Relaxed structures: P42/mnm Ti2N(111) on F-43m CdS(110)

3 cells of Ti2N(111) on 4 of CdS(110), with [01-1] along [001]; the film is strained by +3.7% and −3.0% in the plane and −0.1% along its normal. The learned potential PET-MAD placed the film on the substrate, for up to three pairs of terminations. DFT then relaxed up to 6 Å on each side of the interface, with the rest of the substrate held and the rest of the film rigid, and the same atoms of each slab alone.

The interface (44 Cd, 36 N, 44 S and 72 Ti atoms), relaxed in r2SCAN+rVV10:
196
Lattice="0 5.862 0 -16.5803 0 0 0 0 50.4" pbc="T T F"
S -14.5 1.59 7.654
S -10.355 1.59 7.654
S -6.21 1.59 7.654
S -2.065 1.59 7.654
Cd -16.574 0.443 8.302
Cd -12.428 0.443 8.302
Cd -8.283 0.443 8.302
Cd -4.138 0.443 8.302
Cd -14.503 2.965 9.751
Cd -10.358 2.965 9.751
Cd -6.213 2.965 9.751
Cd -2.067 2.965 9.751
S -16.575 4.418 9.92
S -12.43 4.418 9.92
S -8.285 4.418 9.92
S -4.14 4.418 9.92
S -14.504 1.511 11.891
S -10.359 1.511 11.891
S -6.214 1.511 11.891
S -2.069 1.511 11.891
Cd -16.577 0.048 11.985
Cd -12.432 0.048 11.985
Cd -8.287 0.048 11.985
Cd -4.142 0.048 11.985
Cd -14.508 2.931 13.995
Cd -10.363 2.931 13.995
Cd -6.218 2.931 13.995
Cd -2.072 2.931 13.995
S -12.435 4.396 13.995
S -8.29 4.396 13.995
S -4.145 4.396 13.995
S 0 4.396 13.995
Cd -12.435 0 16.068
Cd -8.29 0 16.068
Cd -4.145 0 16.068
Cd 0 0 16.068
S -14.508 1.466 16.068
S -10.363 1.466 16.068
S -6.218 1.466 16.068
S -2.072 1.466 16.068
Cd -14.508 2.931 18.14
Cd -10.363 2.931 18.14
Cd -6.218 2.931 18.14
Cd -2.072 2.931 18.14
S -12.435 4.396 18.14
S -8.29 4.396 18.14
S -4.145 4.396 18.14
S 0 4.396 18.14
Cd -12.435 0 20.213
Cd -8.29 0 20.213
Cd -4.145 0 20.213
Cd 0 0 20.213
S -14.508 1.466 20.213
S -10.363 1.466 20.213
S -6.218 1.466 20.213
S -2.072 1.466 20.213
Cd -14.508 2.931 22.286
Cd -10.363 2.931 22.286
Cd -6.218 2.931 22.286
Cd -2.072 2.931 22.286
S -12.435 4.396 22.286
S -8.29 4.396 22.286
S -4.145 4.396 22.286
S 0 4.396 22.286
Cd -4.12 0.124 24.229
Cd -16.546 0.155 24.247
S -6.283 1.399 24.309
S -10.341 1.494 24.346
S -14.414 1.493 24.394
Cd -12.355 5.824 24.362
Cd -8.391 5.781 24.374
S -2.061 1.583 24.472
S -16.437 4.413 26.2
S -4.229 4.544 26.276
Cd -6.076 2.771 26.352
Cd -14.282 3.058 26.387
S -8.171 4.269 26.395
S -12.188 4.422 26.44
Cd -2.078 3.208 26.463
Cd -10.068 2.537 26.739
Cd -11.678 0.527 28.086
Cd -8.69 0.143 28.208
Cd -5.671 5.141 28.257
Cd -16.176 5.461 28.434
S -14.613 1.962 28.851
S -5.457 2.026 28.881
S -2.368 3.402 29.074
S -10.747 3.653 29.336
Ti -12.581 2.551 30.339
Ti -6.855 0.757 30.433
Ti -9.761 1.592 30.371
Ti -0.965 1.842 30.477
Ti -1.191 4.825 30.547
N -2.449 0.586 30.605
N -8.025 2.521 30.629
Ti -6.375 3.631 30.616
N -13.531 4.442 30.622
Ti -15.199 3.438 30.662
Ti -4.039 5.27 30.677
Ti -11.87 5.461 30.742
Ti -14.708 0.313 30.795
Ti -3.734 2.264 30.76
Ti -9.054 4.346 30.835
N -11.353 1.417 31.639
N -0.313 3.353 31.705
N -5.779 5.277 31.703
Ti -2.393 0.512 32.707
Ti -7.97 2.387 32.683
Ti -13.485 4.376 32.72
Ti -5.29 1.06 32.823
Ti -13.026 1.401 32.839
N -3.648 2.241 32.844
Ti -10.832 3.04 32.811
N -14.707 0.288 32.851
Ti -2.001 3.411 32.853
N -9.146 4.193 32.866
Ti -16.319 4.943 32.894
Ti -7.441 5.278 32.898
Ti -10.33 0.129 33.007
Ti -15.967 1.994 33.013
Ti -4.852 3.967 33.049
N -6.976 1.1 34.01
N -12.51 3.048 33.995
N -1.462 5.016 34.023
Ti -14.632 0.202 34.932
Ti -3.583 2.15 34.933
Ti -9.12 4.099 34.924
Ti -0.932 0.788 35.142
Ti -8.686 1.14 35.15
N -15.869 1.949 35.114
Ti -6.469 2.75 35.123
Ti -14.23 3.115 35.137
N -4.808 3.896 35.133
Ti -11.994 4.714 35.119
Ti -3.169 5.062 35.148
N -10.338 5.86 35.11
Ti -11.569 1.741 35.326
Ti -0.515 3.695 35.326
Ti -6.042 5.649 35.326
N -2.639 0.828 36.265
N -8.166 2.781 36.265
N -13.693 4.736 36.265
Ti -15.818 1.875 37.208
Ti -4.764 3.829 37.208
Ti -10.291 5.782 37.208
Ti -13.167 0.508 37.406
Ti -4.351 0.872 37.409
N -11.524 1.669 37.408
Ti -2.113 2.462 37.406
Ti -9.878 2.826 37.409
N -0.47 3.623 37.408
Ti -7.64 4.416 37.406
Ti -15.405 4.78 37.409
N -5.997 5.577 37.408
Ti -7.227 1.463 37.609
Ti -12.754 3.417 37.609
Ti -1.701 5.371 37.609
N -14.883 0.559 38.532
N -3.829 2.513 38.532
N -9.356 4.467 38.532
Ti -11.47 1.595 39.439
Ti -0.417 3.549 39.439
Ti -5.944 5.503 39.439
Ti -8.824 0.233 39.693
Ti -0.014 0.597 39.696
N -7.174 1.381 39.718
Ti -14.351 2.187 39.693
Ti -5.541 2.551 39.696
N -12.701 3.334 39.718
Ti -3.297 4.141 39.693
Ti -11.068 4.505 39.696
N -1.647 5.288 39.718
Ti -2.901 1.204 39.87
Ti -8.428 3.158 39.87
Ti -13.955 5.112 39.87
N -10.558 0.307 40.819
N -16.085 2.261 40.819
N -5.031 4.215 40.819
Ti -7.166 1.365 41.807
Ti -12.692 3.319 41.807
Ti -1.639 5.273 41.807
Ti -4.507 0.001 41.89
Ti -12.284 0.358 41.89
Ti -10.033 1.954 41.89
Ti -1.231 2.312 41.89
Ti -15.56 3.909 41.89
Ti -6.758 4.266 41.89
Ti -15.11 0.883 42.005
Ti -4.057 2.837 42.005
Ti -9.584 4.791 42.005
N -2.883 1.175 42.084
N -8.41 3.128 42.084
N -13.937 5.082 42.084
N -6.21 0.015 42.792
N -11.737 1.969 42.792
N -0.683 3.923 42.792

The strained slab of P42/mnm Ti2N(111) alone (36 N and 72 Ti atoms), relaxed in r2SCAN+rVV10:
108
Lattice="0 5.862 0 -16.5803 0 0 0 0 25.6" pbc="T T F"
N -2.421 0.549 6.605
N -7.948 2.503 6.606
N -13.475 4.457 6.606
Ti -6.739 0.793 6.672
Ti -12.267 2.747 6.672
Ti -1.213 4.701 6.672
Ti -9.614 1.426 6.824
Ti -0.851 1.761 6.825
Ti -15.141 3.38 6.824
Ti -6.378 3.715 6.825
Ti -4.087 5.334 6.824
Ti -11.905 5.669 6.825
Ti -14.699 0.328 7.012
Ti -3.646 2.282 7.012
Ti -9.172 4.236 7.012
N -11.322 1.412 7.895
N -0.268 3.366 7.895
N -5.795 5.32 7.895
Ti -2.374 0.48 8.827
Ti -7.901 2.434 8.827
Ti -13.427 4.388 8.827
N -14.689 0.313 9.04
Ti -5.258 1.077 9.023
Ti -13.024 1.443 9.026
N -3.636 2.267 9.04
Ti -10.785 3.031 9.023
Ti -1.971 3.397 9.026
N -9.163 4.221 9.04
Ti -16.311 4.985 9.023
Ti -7.498 5.351 9.026
Ti -10.388 0.096 9.218
Ti -15.915 2.05 9.217
Ti -4.862 4.004 9.218
N -6.977 1.131 10.189
N -12.504 3.085 10.189
N -1.45 5.039 10.189
Ti -14.627 0.222 11.105
Ti -3.573 2.176 11.105
Ti -9.1 4.13 11.105
N -10.332 0.013 11.31
Ti -0.93 0.815 11.31
Ti -8.691 1.182 11.316
N -15.858 1.967 11.31
Ti -6.457 2.769 11.31
Ti -14.218 3.136 11.316
N -4.805 3.921 11.31
Ti -11.984 4.723 11.31
Ti -3.164 5.09 11.316
Ti -11.565 1.765 11.503
Ti -0.511 3.719 11.503
Ti -6.038 5.673 11.503
N -2.635 0.852 12.442
N -8.162 2.806 12.442
N -13.689 4.76 12.442
Ti -15.813 1.899 13.385
Ti -4.76 3.853 13.385
Ti -10.287 5.807 13.385
Ti -13.163 0.532 13.582
Ti -4.347 0.897 13.586
N -11.52 1.693 13.585
Ti -2.109 2.486 13.582
Ti -9.873 2.851 13.586
N -0.466 3.647 13.585
Ti -7.636 4.44 13.582
Ti -15.4 4.805 13.586
N -5.993 5.601 13.585
Ti -7.223 1.487 13.786
Ti -12.75 3.442 13.786
Ti -1.696 5.395 13.786
N -14.878 0.583 14.709
N -3.825 2.537 14.709
N -9.352 4.491 14.709
Ti -11.466 1.619 15.616
Ti -0.413 3.573 15.616
Ti -5.939 5.527 15.616
Ti -8.82 0.257 15.869
Ti -0.01 0.621 15.873
N -7.17 1.405 15.894
Ti -14.346 2.211 15.869
Ti -5.537 2.575 15.873
N -12.697 3.359 15.894
Ti -3.293 4.165 15.869
Ti -11.063 4.529 15.873
N -1.643 5.313 15.894
Ti -2.897 1.228 16.047
Ti -8.424 3.182 16.047
Ti -13.951 5.136 16.047
N -10.554 0.331 16.996
N -16.081 2.285 16.996
N -5.027 4.239 16.996
Ti -7.161 1.389 17.984
Ti -12.688 3.343 17.984
Ti -1.635 5.297 17.984
Ti -4.502 0.025 18.067
Ti -12.28 0.382 18.067
Ti -10.029 1.979 18.067
Ti -1.227 2.336 18.067
Ti -15.556 3.933 18.067
Ti -6.753 4.29 18.067
Ti -15.106 0.908 18.182
Ti -4.053 2.862 18.182
Ti -9.579 4.816 18.182
N -2.879 1.199 18.261
N -8.406 3.153 18.261
N -13.932 5.107 18.261
N -6.206 0.039 18.969
N -11.733 1.993 18.969
N -0.679 3.947 18.969

The interface (44 Cd, 36 N, 44 S and 72 Ti atoms), relaxed in r2SCAN+rVV10:
196
Lattice="0 5.862 0 -16.5803 0 0 0 0 48" pbc="T T F"
S -14.5 1.59 6.692
S -10.355 1.59 6.692
S -6.21 1.59 6.692
S -2.065 1.59 6.692
Cd -16.574 0.443 7.341
Cd -12.428 0.443 7.341
Cd -8.283 0.443 7.341
Cd -4.138 0.443 7.341
Cd -14.503 2.965 8.79
Cd -10.358 2.965 8.79
Cd -6.213 2.965 8.79
Cd -2.067 2.965 8.79
S -16.575 4.418 8.959
S -12.43 4.418 8.959
S -8.285 4.418 8.959
S -4.14 4.418 8.959
S -14.504 1.511 10.93
S -10.359 1.511 10.93
S -6.214 1.511 10.93
S -2.069 1.511 10.93
Cd -16.577 0.048 11.024
Cd -12.432 0.048 11.024
Cd -8.287 0.048 11.024
Cd -4.142 0.048 11.024
Cd -14.508 2.931 13.034
Cd -10.363 2.931 13.034
Cd -6.218 2.931 13.034
Cd -2.072 2.931 13.034
S -12.435 4.396 13.034
S -8.29 4.396 13.034
S -4.145 4.396 13.034
S 0 4.396 13.034
Cd -12.435 0 15.107
Cd -8.29 0 15.107
Cd -4.145 0 15.107
Cd 0 0 15.107
S -14.508 1.466 15.107
S -10.363 1.466 15.107
S -6.218 1.466 15.107
S -2.072 1.466 15.107
Cd -14.508 2.931 17.179
Cd -10.363 2.931 17.179
Cd -6.218 2.931 17.179
Cd -2.072 2.931 17.179
S -12.435 4.396 17.179
S -8.29 4.396 17.179
S -4.145 4.396 17.179
S 0 4.396 17.179
Cd -12.435 0 19.252
Cd -8.29 0 19.252
Cd -4.145 0 19.252
Cd 0 0 19.252
S -14.508 1.466 19.252
S -10.363 1.466 19.252
S -6.218 1.466 19.252
S -2.072 1.466 19.252
Cd -14.508 2.931 21.325
Cd -10.363 2.931 21.325
Cd -6.218 2.931 21.325
Cd -2.072 2.931 21.325
S -12.435 4.396 21.325
S -8.29 4.396 21.325
S -4.145 4.396 21.325
S 0 4.396 21.325
Cd -16.468 0.052 23.334
Cd -12.412 0.11 23.275
Cd -4.237 0.072 23.343
S -2.055 1.374 23.301
S -10.305 1.479 23.341
Cd -8.325 5.78 23.443
S -6.292 1.499 23.491
S -14.479 1.576 23.503
Cd -2.009 2.971 25.206
S -4.16 4.342 25.311
S -12.336 4.428 25.253
S -16.518 4.425 25.39
S -8.32 4.313 25.549
Cd -6.213 2.906 25.637
Cd -14.385 3.041 25.622
Cd -10.321 2.695 25.678
Cd -11.507 0.448 26.771
Cd -8.661 0.174 27.41
S -2.325 1.739 27.39
Cd -0.508 5.567 27.521
Cd -3.676 5.123 27.617
S -6.118 1.774 28.044
S -14.526 2.05 28.131
S -11.605 3.755 28.271
N -11.388 0.69 29.035
N -5.941 4.64 29.015
Ti -2.418 3.199 29.493
Ti -2.064 0.504 29.695
Ti -7.896 1.798 29.683
Ti -13.508 3.599 29.681
Ti -13.119 0.664 29.837
N -14.685 5.226 29.85
Ti -5.234 0.341 29.865
Ti -10.831 2.278 29.918
N -0.788 2.29 29.912
N -9.099 3.386 29.864
Ti -16.409 4.177 29.938
Ti -7.618 4.719 29.87
N -3.675 1.701 29.959
Ti -5.108 3.213 29.974
Ti -10.433 5.134 29.962
Ti -15.836 1.15 30.062
N -1.643 4.551 30.848
N -6.999 0.421 30.972
N -12.552 2.293 30.979
Ti -9.162 3.409 31.947
Ti -3.606 1.595 31.957
Ti -3.298 4.492 31.996
Ti -14.676 5.281 31.956
Ti -8.765 0.444 32.089
N -15.907 1.17 32.134
Ti -6.535 2.048 32.131
Ti -14.262 2.321 32.129
Ti -0.736 2.844 32.108
N -4.921 3.264 32.079
Ti -12.034 3.944 32.121
N -10.409 5.139 32.082
Ti -0.935 5.813 32.211
Ti -11.644 0.989 32.352
Ti -6.141 4.953 32.355
N -2.717 0.111 33.259
N -8.241 2.055 33.259
N -13.765 3.975 33.261
Ti -15.894 1.149 34.194
Ti -4.832 3.115 34.189
Ti -10.351 5.047 34.196
Ti -4.43 0.14 34.394
N -11.603 0.937 34.392
Ti -2.192 1.73 34.391
Ti -9.956 2.094 34.394
N -0.549 2.891 34.392
Ti -7.719 3.684 34.391
Ti -15.483 4.048 34.394
N -6.076 4.845 34.392
Ti -13.246 5.638 34.391
Ti -7.306 0.731 34.594
Ti -12.833 2.685 34.594
Ti -1.779 4.639 34.594
N -3.903 1.772 35.533
N -9.43 3.726 35.533
N -14.957 5.68 35.533
Ti -11.555 0.865 36.476
Ti -0.501 2.819 36.476
Ti -6.028 4.773 36.476
N -7.261 0.659 36.675
Ti -14.431 1.452 36.673
Ti -5.615 1.817 36.677
N -12.788 2.613 36.675
Ti -3.377 3.406 36.673
Ti -11.142 3.771 36.677
N -1.734 4.567 36.675
Ti -8.904 5.36 36.673
Ti -0.088 5.725 36.677
Ti -2.971 0.464 36.881
Ti -8.498 2.418 36.881
Ti -14.024 4.372 36.881
N -16.147 1.503 37.798
N -5.093 3.457 37.798
N -10.62 5.411 37.798
Ti -7.214 0.589 38.755
Ti -12.741 2.543 38.755
Ti -1.687 4.497 38.755
Ti -10.101 1.185 38.94
Ti -1.278 1.554 38.948
Ti -15.628 3.139 38.94
Ti -6.805 3.508 38.948
Ti -4.574 5.093 38.94
Ti -12.332 5.462 38.948
N -2.907 0.366 38.958
N -8.434 2.32 38.958
N -13.961 4.274 38.958
Ti -15.211 0.191 39.128
Ti -4.158 2.145 39.128
Ti -9.685 4.099 39.128
N -11.808 1.232 40.078
N -0.754 3.186 40.078
N -6.281 5.14 40.078
Ti -2.9 0.342 40.995
Ti -8.427 2.296 40.995
Ti -13.954 4.25 40.995
Ti -5.702 0.907 41.141
Ti -11.228 2.861 41.141
Ti -0.175 4.815 41.141
Ti -13.526 1.22 41.151
Ti -2.473 3.174 41.151
Ti -7.999 5.128 41.151
Ti -16.368 1.843 41.303
Ti -5.314 3.797 41.303
Ti -10.841 5.751 41.303
N -15.166 0.122 41.355
N -4.112 2.076 41.355
N -9.639 4.03 41.355

The strained slab of P42/mnm Ti2N(111) alone (36 N and 72 Ti atoms), relaxed in r2SCAN+rVV10:
108
Lattice="0 5.862 0 -16.5803 0 0 0 0 25.6" pbc="T T F"
N -11.402 0.644 6.671
N -0.349 2.598 6.671
N -5.876 4.552 6.671
N -3.67 1.431 7.325
N -9.197 3.385 7.325
N -14.724 5.34 7.325
Ti -8.015 1.71 7.374
Ti -13.541 3.664 7.374
Ti -2.488 5.618 7.374
Ti -5.339 0.328 7.527
Ti -13.126 0.681 7.529
Ti -10.865 2.282 7.527
Ti -2.072 2.635 7.529
Ti -16.392 4.236 7.527
Ti -7.599 4.589 7.529
Ti -15.964 1.235 7.59
Ti -4.91 3.189 7.59
Ti -10.437 5.143 7.59
N -7.053 0.354 8.594
N -12.579 2.308 8.594
N -1.526 4.262 8.594
Ti -3.652 1.403 9.539
Ti -9.178 3.357 9.539
Ti -14.705 5.311 9.539
Ti -1.011 0.057 9.713
Ti -8.784 0.417 9.717
N -15.961 1.228 9.688
Ti -6.538 2.011 9.713
Ti -14.311 2.371 9.717
N -4.908 3.182 9.688
Ti -12.065 3.965 9.713
Ti -3.257 4.325 9.717
N -10.435 5.136 9.688
Ti -11.665 1.02 9.991
Ti -0.612 2.974 9.991
Ti -6.138 4.928 9.991
N -2.722 0.093 10.888
N -8.249 2.047 10.888
N -13.776 4.001 10.888
Ti -15.895 1.132 11.807
Ti -4.842 3.086 11.807
Ti -10.368 5.04 11.807
Ti -4.438 0.143 12.013
N -11.611 0.939 12.011
Ti -2.2 1.732 12.009
Ti -9.965 2.097 12.013
N -0.557 2.893 12.011
Ti -7.727 3.686 12.009
Ti -15.492 4.051 12.013
N -6.084 4.847 12.011
Ti -13.254 5.64 12.009
Ti -7.314 0.734 12.213
Ti -12.841 2.688 12.213
Ti -1.788 4.642 12.213
N -3.912 1.775 13.152
N -9.438 3.729 13.152
N -14.965 5.683 13.152
Ti -11.563 0.868 14.095
Ti -0.51 2.822 14.095
Ti -6.037 4.776 14.095
N -7.27 0.662 14.294
Ti -14.439 1.455 14.292
Ti -5.623 1.819 14.296
N -12.796 2.616 14.294
Ti -3.386 3.409 14.292
Ti -11.15 3.773 14.296
N -1.743 4.57 14.294
Ti -8.913 5.363 14.292
Ti -0.097 5.727 14.296
Ti -2.979 0.466 14.499
Ti -8.506 2.42 14.499
Ti -14.033 4.375 14.499
N -16.155 1.505 15.417
N -5.102 3.459 15.417
N -10.629 5.413 15.417
Ti -7.223 0.592 16.374
Ti -12.749 2.546 16.374
Ti -1.696 4.5 16.374
N -2.916 0.369 16.577
Ti -10.109 1.188 16.558
Ti -1.287 1.556 16.567
N -8.443 2.323 16.577
Ti -15.636 3.142 16.558
Ti -6.814 3.51 16.567
N -13.969 4.277 16.577
Ti -4.582 5.096 16.558
Ti -12.34 5.464 16.567
Ti -15.22 0.193 16.747
Ti -4.167 2.147 16.747
Ti -9.693 4.101 16.747
N -11.816 1.235 17.697
N -0.763 3.189 17.697
N -6.29 5.143 17.697
Ti -2.909 0.344 18.614
Ti -8.436 2.298 18.614
Ti -13.962 4.252 18.614
Ti -5.71 0.909 18.759
Ti -13.535 1.223 18.77
Ti -11.237 2.863 18.759
Ti -2.481 3.177 18.77
Ti -0.183 4.817 18.759
Ti -8.008 5.131 18.77
Ti -16.376 1.846 18.922
Ti -5.323 3.8 18.922
Ti -10.85 5.754 18.922
N -15.174 0.125 18.974
N -4.12 2.079 18.974
N -9.647 4.033 18.974
